Relaxed surfaces of PbOSr3 (Pm-3m)

Miller indices refer to the conventional cell with roughly a = 5.2 Å. A slab's termination, or an adsorbate's site, needn't be the most stable one. Unless it was free, the lattice is the bulk crystal's, which may come from another functional.

A (110) slab (3 O, 3 Pb and 9 Sr atoms), relaxed in RPBE:
15
Lattice="5.2783 0 0 0 7.4647 0 0 0 26.597" pbc="T T F"
Sr 2.639 2.237 8.068
O 2.639 0.289 9.537
Sr 0 7.314 9.457
Pb 0 3.619 9.658
Sr 2.639 5.454 11.304
Sr 2.639 1.714 11.532
Sr 0 3.708 13.299
O 2.639 3.706 13.299
Pb 0 7.315 13.299
Sr 2.639 1.714 15.065
Sr 2.639 5.454 15.293
Pb 0 3.619 16.939
O 2.639 0.289 17.06
Sr 0 7.314 17.14
Sr 2.639 2.237 18.529

A (110) slab with N added as an adsorbate (1 N, 6 O, 6 Pb and 18 Sr atoms), relaxed in RPBE with the first 18 atoms held:
31
Lattice="5.2783 7.4647 0 -5.2783 7.4647 0 0 0 26.597" pbc="T T F"
Sr -2.639 9.701 6.818
Sr 2.639 9.701 6.818
Sr 0 7.314 8.207
Sr 0 14.779 8.207
O -2.639 7.753 8.287
O 2.639 7.753 8.287
Pb 0 3.619 8.408
Pb 0 11.084 8.408
Sr -2.639 5.454 10.054
Sr 2.639 5.454 10.054
Sr -2.639 9.179 10.282
Sr 2.639 9.179 10.282
Sr 0 3.708 12.049
Pb 0 7.315 12.049
O -2.639 11.17 12.049
Sr 0 11.173 12.049
O 2.639 11.17 12.049
Pb 0 14.78 12.049
Sr -2.61 9.203 13.831
Sr 2.61 9.203 13.831
Sr -2.689 5.505 14.134
Sr 2.689 5.505 14.134
Pb 0 3.628 15.569
O -2.592 7.636 15.698
O 2.592 7.636 15.698
Pb 0 11.032 15.775
Sr 0 7.422 15.862
Sr 0 14.772 15.984
N 0 1.933 17.208
Sr -2.871 9.561 17.378
Sr 2.871 9.561 17.378

A (110) slab with N added as an adsorbate (1 N, 6 O, 6 Pb and 18 Sr atoms), relaxed in RPBE with the first 18 atoms held:
31
Lattice="5.2783 7.4647 0 -5.2783 7.4647 0 0 0 26.597" pbc="T T F"
Sr -2.639 9.701 6.818
Sr 2.639 9.701 6.818
Sr 0 7.314 8.207
Sr 0 14.779 8.207
O -2.639 7.753 8.287
O 2.639 7.753 8.287
Pb 0 3.619 8.408
Pb 0 11.084 8.408
Sr -2.639 5.454 10.054
Sr 2.639 5.454 10.054
Sr -2.639 9.179 10.282
Sr 2.639 9.179 10.282
Sr 0 3.708 12.049
Pb 0 7.315 12.049
O -2.639 11.17 12.049
Sr 0 11.173 12.049
O 2.639 11.17 12.049
Pb 0 14.78 12.049
N 0 5.668 13.776
Sr -2.662 9.123 13.867
Sr 2.662 9.123 13.867
Sr -2.489 5.382 14.061
Sr 2.489 5.382 14.061
Pb 0 10.9 15.714
Sr 0 7.02 15.844
O -2.652 7.563 15.762
O 2.652 7.563 15.762
Sr 0 14.571 15.849
Pb 0 3.34 15.916
Sr -2.604 9.377 17.357
Sr 2.604 9.377 17.357
